Relaxed structures from a DFT study of interstitial H near the interface of Al2O3 on As-terminated In0.5Ga0.5As(001)

They can include metastable forms and reference structures, such as a clean host or a free molecule. Learned potentials proposed many of the starting structures, and made any amorphous part.

A periodic cell (Al58As56Ga24H5In24O81, charge -1), relaxed in r2SCAN:
248
Lattice="11.849 0 0 0 11.7451 0 -0.5169 -0.4714 31.2563" pbc="T T T"
As 0.971 0.774 0.238
As 7.966 2.099 0.244
As 4.175 4.699 0.21
As 8.118 7.738 0.242
As 10.639 4.798 0.342
As 0.661 6.477 0.388
H 5.278 5.716 0.461
As 9.604 9.696 0.634
As 3.498 9.371 0.662
In 11.793 2.763 1.573
In 5.809 8.701 1.577
Ga 2.658 11.472 1.632
Ga 8.529 -0.006 1.74
In 5.731 2.921 1.684
Ga 9.013 5.916 1.819
In 11.71 8.56 1.831
Ga 2.597 5.707 1.851
As 4.113 1.294 3.029
As 10.081 1.372 3.113
As 7.391 4.402 3.108
As 4.167 7.162 3.168
As 7.261 10.164 3.219
As 1.413 4.12 3.291
As 1.375 10.1 3.287
As 10.14 7.262 3.483
Ga 8.678 2.809 4.578
Ga 2.833 2.708 4.67
In 5.697 5.686 4.681
Ga 2.791 8.609 4.664
In 5.647 11.635 4.654
In 11.57 11.58 4.662
In 11.701 5.625 4.776
Ga 8.651 8.715 4.757
As 1.406 1.26 6.115
As 7.313 1.335 6.086
As 4.108 10.114 6.142
As 4.157 4.171 6.164
As 10.01 4.199 6.162
As 1.441 7.156 6.169
As 7.272 7.193 6.152
As 10.025 10.142 6.204
In 11.653 2.728 7.596
Ga 2.773 5.658 7.6
Ga 8.646 5.711 7.604
In 11.645 8.615 7.623
In 5.695 8.655 7.645
Ga 2.736 11.546 7.622
Ga 8.648 11.614 7.603
In 5.74 2.73 7.654
As 4.115 1.256 9.1
As 10.038 1.282 9.07
As 1.386 4.217 9.062
As 7.301 4.247 9.105
As 4.109 7.123 9.068
As 10.015 7.158 9.085
As 1.383 10.085 9.103
As 7.307 10.138 9.085
Ga 2.742 2.747 10.536
Ga 8.689 2.76 10.524
In 11.591 5.642 10.539
Ga 2.735 8.557 10.537
In 5.664 5.679 10.595
Ga 8.656 8.656 10.559
In 5.719 11.557 10.609
In 11.616 11.554 10.563
As 1.347 1.324 11.999
As 7.335 1.341 12.024
As 10.043 4.147 12.041
As 1.325 7.106 11.996
As 7.275 7.17 12.011
As 4.145 9.982 11.979
As 4.079 4.176 12.066
As 10.035 10.102 12.053
Ga 2.747 11.504 13.295
Ga 8.625 5.641 13.405
Ga 8.712 -0.091 13.508
Ga 2.618 5.605 13.493
In 11.611 8.572 13.512
In -0.22 2.724 13.615
In 5.752 2.768 13.564
In 5.715 8.585 13.6
As 4.105 1.145 14.768
As 1.37 10.173 14.807
As 3.96 7.066 14.914
As 9.92 7.068 14.888
As 7.367 10.196 14.922
As 7.271 4.363 15.038
As 10.063 1.286 15.162
As 1.323 4.184 15.153
Ga 2.807 8.798 16.27
Ga 2.745 2.426 16.377
Ga 8.71 8.68 16.358
In 5.568 11.464 16.406
Ga 8.61 2.877 16.494
In 11.436 5.698 16.532
In 5.445 5.651 16.55
In -0.151 11.437 16.612
As 0.702 7.897 17.507
As 6.539 7.857 17.601
H 8.383 0.26 17.736
As 2.065 0.479 17.747
As 4.526 3.456 17.664
As 7.265 1.285 17.795
As 10.587 9.388 17.941
As 4.611 9.503 17.876
As 9.827 4.485 18.293
H 1.045 7.633 18.966
Al 2.86 3.969 19.253
O 1.217 4.606 19.652
O 9.561 -0.269 19.757
O -0.04 1.902 19.906
Al -0.293 3.68 19.866
Al 1.578 1.054 20.044
O 3.521 5.476 19.997
Al 6.817 7.814 20.047
Al 8.508 5.696 20.089
O 6.737 5.855 20.073
O 4.54 0.311 20.222
Al 7.425 1.715 20.235
O 6.902 9.593 20.253
O 2.791 2.486 20.352
Al 10.372 1.027 20.498
O 9.101 2.314 20.535
O 8.692 7.463 20.518
Al 8.311 10.642 20.57
Al 4.438 1.905 20.743
O 6.042 2.759 20.666
Al 5.085 5.813 20.736
Al 5.613 10.815 20.687
Al 1.946 5.932 20.833
O 7.113 0.144 21.024
O 5.272 7.554 21.095
O 1.212 -0.108 21.308
O 2.5 7.559 21.405
O 11.114 3.745 21.622
O 8.742 4.976 21.71
O 0.308 6.262 21.71
Al 9.89 8.249 21.684
O -0.256 8.86 21.85
O 9.171 9.877 21.911
Al 9.316 3.308 22.046
O 4.672 10.069 22.049
Al 3.979 8.372 22.052
O 4.902 4.762 22.152
O 10.557 0.762 22.27
O 2.186 4.926 22.311
Al 6.102 3.402 22.387
Al 0.72 10.367 22.365
O 4.394 2.399 22.522
Al 1.021 7.737 22.506
O 7.727 2.601 22.593
Al 0.408 4.705 22.708
Al 3.446 3.904 22.81
H 6.738 5.177 23.136
Al 8.194 5.963 23.124
O 9.464 7.244 23.095
O 1.967 9.345 23.089
Al -0.381 1.977 23.242
Al 9.785 10.909 23.23
O 1.051 3.041 23.361
Al 4.777 10.962 23.62
O 10.034 2.937 23.729
O 4.12 7.755 23.756
O -0.387 10.703 23.81
O 8.481 0.101 23.95
O 5.934 0.679 23.885
Al 7.473 1.553 24.005
O 3.53 0.516 24.127
O 1.256 7.255 24.225
O 6.121 3.161 24.271
O 7.244 7.217 24.289
Al 4.658 1.912 24.404
O -0.338 5.151 24.363
O 6.127 9.932 24.358
O 3.373 3.517 24.593
O 8.517 4.941 24.581
Al 2.606 8.548 24.626
O 9.099 9.59 24.571
Al 8.926 7.874 24.691
O 0.228 1.38 24.803
Al 5.518 7.326 24.769
Al 10.089 4.242 24.942
O 3.771 10 24.913
Al 7.679 10.543 24.895
Al 6.766 4.685 24.972
Al 1.584 2.59 25.091
O 5.236 5.605 25.238
Al -0.035 -0.228 25.333
Al 0.883 5.949 25.457
Al 3.027 -0.209 25.689
O 7.939 1.717 25.808
Al 3.775 4.756 25.865
O 2.595 5.994 26.028
O 9.679 7.136 26.02
Al 5.322 9.913 26.017
O 1.402 10.825 26.006
O 2.504 1.476 26.204
O 4.979 1.997 26.239
O 1.07 3.869 26.218
O 5.371 8.162 26.349
O 2.248 8.502 26.383
O 10.464 0.174 26.459
O 9.995 3.432 26.5
Al 9.538 1.706 26.639
O 7.107 10.387 26.56
Al 6.586 2.395 26.731
O 6.823 4.149 26.675
O 4.413 11.189 26.907
O 0.373 6.669 27.106
Al 10.679 7.648 27.294
O 11.227 9.332 27.309
Al 1.208 9.642 27.405
Al 3.568 2.103 27.494
O 3.628 3.92 27.457
Al 2.268 7.068 27.527
Al 1.198 3.718 27.978
Al 10.704 10.93 27.974
Al 5.303 7.691 28.075
Al 7.717 10.116 28.21
Al 9.778 3.743 28.346
Al 6.83 4.88 28.277
O 3.931 6.604 28.314
O 9.425 1.974 28.422
O 6.949 2.11 28.406
O 6.666 6.616 28.392
O 8.365 8.553 28.397
O 0.534 11.199 28.427
O 1.913 2.18 28.594
O 9.095 11.194 28.648
O -0.407 4.193 28.651
O 8.533 4.958 28.703
O 1.823 5.304 28.734
O 1.851 8.514 28.72
Al 4.799 11.308 28.658
O 4.78 9.233 28.809
O 4.503 1.422 28.89
O 10.352 6.864 28.862
Al 3.712 4.944 28.998
O 6.596 11.267 29.001
Al 8.464 6.921 29.055
Al 8.036 0.875 29.198
O 5.511 4.182 29.225
Al 0.024 5.871 29.154
O 3.047 11.108 29.245
Al 1.622 0.531 29.382
Al 3.147 9.342 29.631
Al 5.725 2.435 29.687
H 9.473 9.459 30.454

A periodic cell (Al58As56Ga24H5In24O81, charge -1), relaxed in r2SCAN:
248
Lattice="11.849 0 0 0 11.7451 0 -0.5169 -0.4714 31.2563" pbc="T T T"
As 0.923 0.736 0.232
As 7.954 2.064 0.233
As 4.141 4.713 0.22
As 8.113 7.737 0.255
As 10.642 4.833 0.401
H 5.248 5.737 0.416
As 0.663 6.5 0.482
As 9.597 9.699 0.633
As 3.459 9.351 0.651
In 11.8 2.758 1.568
In 5.79 8.72 1.557
Ga 2.644 11.471 1.612
Ga 8.524 0.003 1.744
In 5.726 2.938 1.685
Ga 2.614 5.722 1.902
Ga 9.004 5.941 1.86
In 11.692 8.61 1.875
As 4.106 1.306 3.015
As 10.08 1.386 3.113
As 7.387 4.417 3.113
As 4.18 7.192 3.186
As 7.249 10.178 3.209
As 1.413 4.121 3.3
As 1.387 10.132 3.307
As 10.136 7.29 3.512
Ga 8.687 2.831 4.582
In 5.654 11.667 4.648
Ga 2.846 2.727 4.676
In 5.711 5.717 4.693
Ga 2.803 8.641 4.68
In 11.582 11.62 4.673
In 11.715 5.648 4.783
Ga 8.649 8.755 4.767
As 1.419 1.297 6.124
As 7.317 1.368 6.086
As 4.121 10.154 6.145
As 4.165 4.203 6.164
As 10.018 4.231 6.161
As 1.45 7.189 6.172
As 7.28 7.232 6.158
As 10.033 10.182 6.205
Ga 8.665 -0.085 7.607
In 11.671 2.776 7.601
Ga 2.791 5.701 7.604
Ga 8.664 5.756 7.602
In 11.66 8.661 7.624
Ga 2.754 11.59 7.627
In 5.757 2.777 7.658
In 5.713 8.704 7.651
As 4.131 1.307 9.1
As 10.056 1.332 9.069
As 1.403 4.269 9.064
As 7.318 4.304 9.099
As 4.127 7.175 9.067
As 10.03 7.206 9.082
As 1.399 10.135 9.1
As 7.325 10.188 9.086
Ga 2.765 2.806 10.538
Ga 8.711 2.823 10.515
In 11.613 5.7 10.539
Ga 2.76 8.62 10.535
In 5.747 -0.122 10.607
In 11.646 -0.131 10.564
In 5.695 5.747 10.597
Ga 8.68 8.711 10.561
As 1.37 1.392 12.003
As 7.358 1.417 12.014
As 10.062 4.207 12.035
As 1.35 7.171 11.981
As 7.299 7.239 12.022
As 4.171 10.053 11.972
As 10.058 10.167 12.044
As 4.116 4.237 12.055
Ga 2.792 -0.157 13.296
Ga 8.652 5.702 13.409
Ga 8.742 -0.01 13.489
Ga 2.656 5.676 13.464
In -0.205 8.645 13.498
In -0.208 2.79 13.619
In 5.788 2.844 13.572
In 5.75 8.683 13.607
As 4.148 1.226 14.782
As 1.401 10.255 14.781
As 3.986 7.147 14.882
As 9.96 7.136 14.87
As 7.396 10.315 14.919
As 1.362 4.261 15.111
As 7.316 4.424 15.058
As 10.071 1.351 15.168
Ga 2.846 8.887 16.236
Ga 8.767 8.786 16.305
Ga 2.777 2.538 16.362
In 5.652 -0.124 16.464
Ga 8.626 2.916 16.543
In 5.483 5.755 16.523
In 11.516 5.784 16.494
In -0.117 -0.231 16.587
As 0.758 7.984 17.473
As 6.576 7.979 17.49
As 4.554 3.572 17.636
As 2.102 0.571 17.712
As 4.652 9.597 17.828
H 8.362 0.422 17.934
As 10.636 9.463 17.905
As 7.245 1.456 17.967
As 9.999 4.51 18.266
H 1.089 7.704 18.926
Al 3.052 3.969 19.378
O 1.418 4.66 19.723
O 9.621 -0.246 19.75
O 6.904 5.921 19.808
O -0.002 1.953 19.913
Al -0.136 3.739 19.873
Al 6.926 7.864 19.891
Al 1.582 1.06 20.013
Al 8.659 5.742 19.976
O 4.536 0.272 20.216
O 6.951 9.645 20.174
O 2.791 2.471 20.434
O 3.818 5.265 20.413
O 8.784 7.519 20.398
Al 10.395 1.076 20.475
Al 7.373 1.87 20.55
O 9.13 2.352 20.536
Al 8.329 10.711 20.533
Al 5.643 10.806 20.672
Al 4.389 1.814 20.849
O 5.851 2.864 20.759
Al 5.482 5.773 20.856
Al 2.135 5.861 20.982
O 7.109 0.174 21.061
O 5.451 7.547 21.055
O 1.214 -0.105 21.259
O 2.616 7.538 21.397
O 11.203 3.778 21.638
O 8.848 5.003 21.605
O 0.34 6.408 21.561
Al 9.873 8.281 21.646
O -0.276 8.924 21.812
O 9.147 9.902 21.88
Al 9.313 3.339 22.02
Al 4.135 8.305 22.008
O 4.726 10.027 22.042
O 10.573 0.779 22.252
Al 0.697 10.422 22.348
O 6.375 5.229 22.363
Al 1.072 7.849 22.382
O 7.637 2.553 22.474
Al 5.838 3.485 22.497
O 1.971 4.844 22.469
O 4.284 2.218 22.603
Al 0.198 5.008 22.608
H 4.324 4.446 22.702
Al 2.926 3.44 22.912
Al 7.982 5.934 22.915
O 9.327 7.212 22.992
O 1.942 9.385 23.055
Al -0.343 1.967 23.238
Al 9.771 10.919 23.189
O 1.35 2.565 23.328
Al 4.775 10.902 23.635
O 10.036 2.964 23.667
O 4.116 7.69 23.713
O 11.436 10.726 23.791
O 8.47 0.076 23.941
O 5.913 0.635 23.909
Al 7.432 1.526 23.948
O 1.229 7.263 24.086
O 3.515 0.402 24.204
O 7.138 7.092 24.234
O 6.093 3.132 24.289
O 11.445 5.141 24.305
O 8.321 4.844 24.372
O 6.132 9.894 24.365
Al 4.61 1.823 24.464
O 9.061 9.503 24.537
Al 8.827 7.78 24.617
Al 2.584 8.522 24.567
O 3.287 3.291 24.728
Al 5.444 7.21 24.775
O 0.02 1.414 24.915
Al 9.958 4.277 24.878
O 3.775 9.891 24.915
Al 7.687 10.503 24.897
Al 6.695 4.607 25.092
Al 1.562 2.393 25.201
Al -0.099 -0.256 25.343
O 5.166 5.501 25.29
Al 0.83 6.033 25.323
Al 3.01 -0.356 25.736
O 7.91 1.689 25.763
Al 3.671 4.633 25.859
O 9.578 6.991 25.941
O 2.496 5.88 25.951
Al 5.341 9.822 26.013
O 1.336 10.718 25.956
O 0.987 3.674 26.249
O 2.452 1.277 26.315
O 4.949 1.923 26.288
O 5.364 8.07 26.346
O 2.208 8.402 26.328
O 9.879 3.455 26.435
O 10.366 0.066 26.452
Al 9.531 1.669 26.562
O 7.116 10.317 26.564
O 6.819 4.06 26.744
Al 6.567 2.293 26.75
O 0.298 6.659 26.914
O 4.417 11.068 26.917
Al 10.598 7.529 27.227
O 11.141 9.228 27.273
Al 1.125 9.524 27.346
Al 3.512 2.016 27.547
O 3.541 3.84 27.483
Al 2.152 6.952 27.483
Al 1.11 3.64 27.984
Al 10.639 10.825 27.952
Al 5.223 7.596 28.069
Al 7.692 10.022 28.221
O 9.386 1.92 28.344
Al 9.704 3.693 28.28
Al 6.767 4.809 28.342
O 3.847 6.503 28.26
O 6.909 1.993 28.418
O 6.595 6.543 28.443
O 8.36 8.454 28.361
O 0.468 11.106 28.392
O 1.858 2.122 28.641
O 11.356 4.093 28.685
O 8.476 4.89 28.747
O 1.692 5.279 28.707
O 1.771 8.418 28.672
O 9.06 11.106 28.682
Al 4.757 11.195 28.672
O 10.331 6.753 28.825
O 4.705 9.126 28.816
O 4.458 1.315 28.923
Al 3.631 4.872 28.999
O 6.556 11.15 29.02
Al 8.429 6.848 29.079
Al 8.02 0.792 29.192
O 5.447 4.071 29.238
O 2.976 11.018 29.206
Al -0.084 5.731 29.324
Al 1.553 0.443 29.355
Al 3.054 9.253 29.595
Al 5.688 2.326 29.698
H 9.494 9.436 30.458

A periodic cell (Al58As56Ga24H5In24O81, charge +1), relaxed in r2SCAN:
248
Lattice="11.849 0 0 0 11.7451 0 -0.5169 -0.4714 31.2563" pbc="T T T"
As 0.863 0.652 0.221
As 7.999 2.014 0.208
As 8.108 7.776 0.249
As 4.153 4.688 0.267
H 5.265 5.712 0.439
As 10.647 4.844 0.462
As 0.682 6.503 0.583
As 9.615 9.714 0.622
As 3.448 9.332 0.735
In 11.789 2.721 1.566
In 5.782 8.72 1.617
Ga 2.616 11.461 1.643
In 5.744 2.893 1.71
Ga 8.541 -0.012 1.774
Ga 8.991 5.948 1.882
In 11.684 8.626 1.92
Ga 2.631 5.697 1.965
As 4.089 1.289 3.02
As 10.085 1.374 3.133
As 7.39 4.401 3.113
As 4.188 7.172 3.226
As 7.262 10.172 3.228
As 1.406 4.079 3.306
As 1.381 10.133 3.348
As 10.115 7.298 3.528
Ga 8.689 2.825 4.595
Ga 2.839 2.709 4.697
In 5.716 5.686 4.716
Ga 2.8 8.63 4.706
In 11.574 11.616 4.71
In 5.641 11.653 4.654
In 11.705 5.632 4.769
Ga 8.64 8.749 4.8
As 1.415 1.289 6.145
As 7.307 1.36 6.078
As 4.156 4.187 6.175
As 10.013 4.229 6.164
As 1.434 7.171 6.167
As 7.272 7.219 6.171
As 4.117 10.147 6.158
As 10.021 10.176 6.226
Ga 8.648 -0.085 7.609
In 11.665 2.778 7.606
Ga 2.779 5.693 7.602
Ga 8.66 5.751 7.608
In 11.654 8.648 7.625
Ga 2.75 11.583 7.639
In 5.753 2.762 7.659
In 5.705 8.694 7.658
As 4.125 1.305 9.105
As 10.041 1.335 9.06
As 1.397 4.267 9.067
As 7.31 4.295 9.093
As 4.11 7.17 9.061
As 10.022 7.204 9.085
As 1.39 10.125 9.097
As 7.314 10.186 9.086
In 11.632 -0.13 10.538
Ga 2.761 2.809 10.533
Ga 8.704 2.824 10.506
In 11.607 5.702 10.532
Ga 2.747 8.614 10.527
Ga 8.671 8.714 10.55
In 5.733 -0.131 10.603
In 5.68 5.737 10.573
As 1.359 1.386 11.979
As 7.344 1.418 12
As 10.053 4.211 12.025
As 1.342 7.17 11.982
As 7.28 7.235 11.993
As 4.151 10.049 11.966
As 10.053 10.173 12.03
As 4.103 4.25 12.057
Ga 2.764 -0.163 13.274
Ga 8.64 5.715 13.371
Ga 8.731 -0.006 13.454
In 5.78 2.851 13.545
Ga 2.648 5.691 13.47
In -0.208 8.657 13.476
In -0.192 2.804 13.58
In 5.721 8.655 13.573
As 4.112 1.245 14.744
As 9.941 7.156 14.832
As 1.398 10.25 14.791
As 3.962 7.164 14.917
As 7.384 10.286 14.861
As 7.3 4.449 15.027
As 10.088 1.36 15.116
As 1.361 4.265 15.11
In 5.589 -0.199 16.328
Ga 8.749 8.787 16.271
Ga 2.811 8.893 16.293
Ga 2.761 2.53 16.357
Ga 8.678 2.962 16.432
In 11.513 5.828 16.431
In 5.472 5.748 16.518
In -0.14 -0.226 16.555
As 0.703 8.011 17.511
As 6.573 7.976 17.484
As 2.073 0.569 17.702
As 7.262 1.4 17.723
As 4.537 3.562 17.653
H 8.374 0.356 17.757
As 10.576 9.494 17.885
As 4.679 9.623 17.881
As 9.994 4.575 18.215
H 0.996 7.694 18.964
Al 3.021 3.997 19.376
O 9.669 -0.18 19.838
Al -0.149 3.893 19.835
O 6.919 5.879 19.78
O -0.021 2.098 19.884
O 1.456 4.725 19.907
Al 6.949 7.83 19.862
Al 1.527 1.126 19.958
Al 8.662 5.715 19.989
Al 7.348 1.766 20.132
O 6.97 9.602 20.171
O 4.481 0.318 20.438
Al 10.346 1.269 20.378
O 2.766 2.482 20.414
O 3.888 5.205 20.415
Al 8.343 10.676 20.45
O 8.979 2.421 20.483
O 8.773 7.498 20.451
Al 5.624 10.795 20.574
O 5.993 2.748 20.801
Al 5.518 5.719 20.817
O 7.125 0.165 20.891
Al 4.379 1.926 20.881
O 5.49 7.497 21.015
O 1.013 -0.024 21.194
Al 2.31 5.834 21.203
O 2.625 7.604 21.395
O 10.972 3.958 21.473
O 8.659 4.97 21.625
Al 9.781 8.275 21.751
O -0.309 8.773 21.792
Al 4.186 8.307 21.904
O 9.14 9.955 21.898
Al 9.279 3.348 22.041
O 0.638 6.175 21.968
O 4.764 9.988 22.013
O 10.456 1.109 22.229
Al 0.606 10.383 22.181
O 6.192 5.108 22.403
Al 6.145 3.308 22.516
Al 1.109 7.844 22.468
O 4.282 2.635 22.611
O 7.801 2.545 22.753
Al -0.026 4.796 22.799
O 2.947 5.271 22.815
Al 7.847 5.866 22.935
Al 9.78 11.275 22.883
O 1.084 3.311 22.964
O 9.203 7.145 23.047
O 1.875 9.509 22.998
Al 2.835 3.599 23.059
Al -0.298 2.178 23.181
H 3.718 6.525 23.338
O 4.215 7.411 23.535
O 11.318 10.809 23.582
Al 4.803 10.917 23.571
O 10.252 3.293 23.714
O 5.894 0.705 23.75
O 8.499 -0.08 23.994
Al 7.487 1.387 24.036
O 3.555 0.452 24.214
O 6.014 3.152 24.349
O 7.037 6.953 24.345
O 1.112 7.609 24.261
O 6.146 9.924 24.334
O 8.238 4.822 24.4
O 0.501 1.357 24.531
Al 4.642 1.874 24.474
O -0.374 5.322 24.476
O 3.094 3.217 24.826
Al 8.773 7.514 24.754
Al 2.131 9.027 24.776
O 3.778 9.849 24.833
Al 5.364 7.118 24.864
O 9.06 9.174 24.91
Al 7.778 10.276 24.909
Al -0.018 -0.228 25.102
Al 6.621 4.611 25.146
Al 9.909 4.639 25.128
O 5.024 5.435 25.362
Al 0.748 6.327 25.402
Al 1.625 2.297 25.536
O 1.378 10.585 25.639
Al 3.097 -0.373 25.743
O 7.916 1.648 25.791
Al 3.53 4.622 25.965
O 2.334 5.848 26.03
O 9.61 6.556 25.977
Al 5.366 9.779 25.98
O 10.582 0.277 26.308
O 4.928 1.897 26.308
O 5.294 8.04 26.36
O 2.473 1.109 26.511
O 0.831 3.416 26.505
O 9.809 3.537 26.529
O 2.211 8.456 26.5
O 7.098 10.207 26.549
Al 9.533 1.758 26.599
Al 6.555 2.281 26.769
O 6.787 4.051 26.786
O 4.451 10.985 26.913
O 0.225 6.795 27.025
Al 10.402 7.548 27.348
O 11.109 9.243 27.256
O 3.488 3.781 27.545
Al 1.072 9.439 27.518
Al 2.069 6.913 27.624
Al 3.544 1.952 27.69
Al 10.712 10.913 27.789
Al 5.159 7.557 28.098
O 8.586 8.295 28.129
Al 7.805 9.89 28.134
Al 1.067 3.558 28.202
O 3.807 6.44 28.284
O 0.563 11.096 28.264
O 6.927 1.902 28.405
O 9.413 1.882 28.375
Al 9.679 3.674 28.4
Al 6.732 4.808 28.383
O 6.572 6.554 28.457
O 9.113 11.073 28.484
Al 4.809 11.066 28.694
O 1.928 2.075 28.796
O 8.425 4.862 28.829
O 1.646 5.248 28.784
O 1.72 8.355 28.834
O 11.325 4.036 28.858
O 10.313 6.679 28.931
O 4.681 9.074 28.865
O 4.535 1.204 28.973
O 6.645 10.984 28.997
Al 3.613 4.821 29.076
Al 8.028 0.682 29.167
O 5.44 3.998 29.249
Al 8.44 6.785 29.156
O 3.001 10.955 29.23
Al 1.592 0.372 29.414
Al -0.126 5.689 29.476
Al 5.752 2.258 29.736
Al 3.046 9.209 29.695
H 9.522 9.477 30.447

A periodic cell (Al58As56Ga24H5In24O81, charge -1), relaxed in r2SCAN:
248
Lattice="11.849 0 0 0 11.7451 0 -0.5169 -0.4714 31.2563" pbc="T T T"
As 4.171 4.766 0.233
As 8.134 7.735 0.25
As 0.89 0.673 0.264
As 7.97 2.086 0.263
As 10.645 4.812 0.397
H 5.282 5.776 0.473
As 0.652 6.486 0.485
As 3.478 9.338 0.635
As 9.612 9.7 0.648
In 5.806 8.715 1.547
In 11.809 2.737 1.559
Ga 2.647 11.444 1.612
Ga 8.534 0.009 1.745
In 5.718 2.953 1.676
Ga 2.617 5.732 1.905
Ga 9.008 5.93 1.853
In 11.701 8.594 1.88
As 4.106 1.303 3.003
As 10.085 1.387 3.123
As 7.387 4.414 3.117
As 4.183 7.201 3.193
As 7.257 10.175 3.207
As 1.419 4.113 3.291
As 1.396 10.113 3.316
As 10.133 7.281 3.513
Ga 8.686 2.829 4.578
In 5.654 11.665 4.632
Ga 2.848 2.721 4.666
In 5.71 5.716 4.689
Ga 2.809 8.635 4.69
In 11.588 11.612 4.664
In 11.718 5.639 4.77
Ga 8.65 8.749 4.762
As 1.422 1.291 6.12
As 7.317 1.361 6.079
As 4.127 10.157 6.145
As 4.166 4.199 6.161
As 10.019 4.229 6.158
As 1.45 7.176 6.17
As 7.281 7.229 6.159
As 10.035 10.178 6.201
Ga 8.665 -0.089 7.595
In 5.76 2.77 7.645
In 11.673 2.772 7.588
Ga 2.791 5.694 7.598
Ga 8.667 5.753 7.594
In 5.714 8.702 7.642
In 11.661 8.654 7.612
Ga 2.757 11.588 7.621
As 4.134 1.305 9.095
As 10.054 1.331 9.059
As 1.403 4.262 9.059
As 7.321 4.295 9.091
As 4.125 7.174 9.06
As 10.033 7.204 9.078
As 1.401 10.127 9.092
As 7.326 10.185 9.081
In 11.643 -0.135 10.542
Ga 2.768 2.802 10.524
Ga 8.715 2.821 10.506
In 11.615 5.697 10.528
Ga 2.759 8.616 10.528
Ga 8.681 8.709 10.546
In 5.745 -0.13 10.597
In 5.693 5.737 10.574
As 1.37 1.385 11.982
As 7.358 1.413 12.004
As 4.113 4.237 12.046
As 10.067 4.206 12.031
As 1.352 7.163 11.981
As 7.297 7.229 11.999
As 4.167 10.051 11.971
As 10.06 10.164 12.03
Ga 2.778 -0.16 13.285
Ga 8.652 5.706 13.389
Ga 8.745 -0.014 13.467
In 5.787 2.844 13.549
Ga 2.657 5.669 13.464
In -0.206 8.643 13.482
In -0.184 2.791 13.597
In 5.742 8.655 13.58
As 4.129 1.242 14.763
As 1.398 10.246 14.779
As 3.987 7.134 14.891
As 9.955 7.14 14.857
As 7.4 10.284 14.879
As 7.312 4.427 15.037
As 10.096 1.347 15.134
As 1.374 4.252 15.122
Ga 2.834 8.875 16.236
Ga 8.759 8.778 16.299
In 5.606 -0.196 16.365
Ga 2.784 2.524 16.39
Ga 8.672 2.937 16.475
In 5.499 5.751 16.53
In 11.508 5.782 16.472
In -0.117 -0.237 16.581
As 0.741 7.977 17.476
As 6.569 7.987 17.497
As 2.092 0.558 17.725
As 4.568 3.57 17.68
H 8.4 0.331 17.752
As 7.289 1.368 17.78
As 4.636 9.602 17.834
As 10.624 9.463 17.904
As 9.965 4.509 18.227
H 1.069 7.695 18.93
Al 3.016 3.981 19.378
O 9.624 -0.219 19.743
O 1.395 4.701 19.662
Al -0.159 3.761 19.83
O 6.867 5.936 19.809
O -0.002 1.975 19.937
Al 6.915 7.873 19.9
Al 1.585 1.071 20.025
Al 8.621 5.735 19.957
Al 7.423 1.757 20.217
O 6.954 9.648 20.188
O 4.575 0.357 20.316
O 2.781 2.473 20.401
O 8.783 7.51 20.391
Al 10.4 1.088 20.503
O 9.093 2.338 20.54
O 3.801 5.196 20.515
Al 8.364 10.685 20.53
O 6.055 2.8 20.732
Al 5.671 10.85 20.695
Al 4.45 1.961 20.796
Al 5.457 5.782 20.87
O 7.166 0.181 21.014
Al 2.087 5.871 20.975
O 5.44 7.556 21.065
O 1.224 -0.095 21.27
O 2.64 7.521 21.43
O 11.093 3.895 21.534
O 0.325 6.483 21.529
O 8.742 4.991 21.583
Al 9.933 8.261 21.615
O -0.24 8.957 21.856
O 9.185 9.88 21.872
Al 9.307 3.347 22.014
Al 4.145 8.339 22.027
O 4.755 10.061 22.056
O 10.555 0.789 22.277
O 1.803 4.743 22.346
O 6.269 5.177 22.37
Al 1.103 7.859 22.429
Al 0.738 10.441 22.381
O 4.337 2.676 22.488
Al 6.117 3.382 22.483
Al 0.067 5.081 22.551
O 7.752 2.616 22.688
Al 2.769 3.435 22.939
Al 7.957 5.964 22.89
O 9.448 7.156 22.945
O 1.978 9.391 23.081
Al 9.806 10.878 23.207
Al -0.385 1.91 23.347
O 1.301 2.486 23.368
H 3.79 5.122 23.368
Al 4.802 10.992 23.629
O 10.095 3.025 23.657
O 4.192 7.776 23.743
O 5.898 0.778 23.814
O -0.364 10.799 23.817
O 8.504 0.034 23.975
Al 7.501 1.474 24.006
O 1.317 7.205 24.091
O 7.235 7.263 24.06
O 3.552 0.519 24.168
O 6.007 3.248 24.329
O 11.418 5.196 24.264
O 8.322 4.92 24.371
O 6.173 10.005 24.391
Al 4.62 1.954 24.533
Al 8.949 7.764 24.547
O 9.153 9.491 24.52
Al 2.635 8.536 24.594
O 3.235 3.285 24.732
Al 5.609 7.409 24.741
Al 9.965 4.324 24.885
O 3.804 9.986 24.904
Al 3.768 5.017 24.979
Al 7.773 10.461 24.954
O -0.041 1.47 25.053
Al 6.747 4.624 25.142
Al 1.535 2.471 25.267
O 5.381 5.712 25.267
Al 0.896 5.883 25.345
Al -0.093 -0.234 25.413
Al 3.023 -0.278 25.716
O 7.911 1.693 25.791
O 2.614 5.881 25.909
O 9.585 6.971 25.925
Al 5.365 9.93 26.041
O 1.369 10.751 25.969
O 0.945 3.856 26.188
O 2.441 1.328 26.308
O 4.933 1.991 26.347
O 5.459 8.181 26.341
O 2.28 8.43 26.339
O 9.879 3.481 26.432
O 10.327 0.037 26.475
Al 9.559 1.688 26.589
O 7.164 10.366 26.599
Al 6.565 2.317 26.79
O 6.869 4.069 26.771
O 0.358 6.675 26.838
O 4.425 11.154 26.928
Al 10.67 7.505 27.163
O 11.155 9.216 27.203
Al 1.148 9.526 27.343
Al 2.204 6.947 27.479
Al 3.449 2.018 27.627
O 3.217 3.753 27.778
Al 1.301 3.725 27.964
Al 5.274 7.633 28.046
Al 10.613 10.771 27.958
Al 9.789 3.73 28.293
O 3.914 6.54 28.252
Al 7.687 10.06 28.277
O 9.411 1.959 28.361
Al 6.815 4.841 28.353
O 6.651 6.575 28.418
O 8.37 8.504 28.401
O 0.435 11.036 28.407
O 6.916 2.006 28.451
O 1.7 2.013 28.628
O -0.397 4.136 28.661
O 8.53 4.92 28.749
O 1.691 5.481 28.714
O 1.781 8.425 28.662
O 9.067 11.133 28.728
Al 4.746 11.224 28.701
O 10.378 6.79 28.784
O 4.723 9.161 28.796
O 4.444 1.325 28.979
Al 3.677 4.922 29.001
Al 8.477 6.878 29.058
O 6.546 11.18 29.054
Al 8.05 0.835 29.224
O 5.465 4.103 29.207
O 2.957 11.015 29.203
Al -0.038 5.776 29.309
Al 1.486 0.4 29.365
Al 3.066 9.251 29.575
Al 5.679 2.36 29.707
H 9.517 9.438 30.476
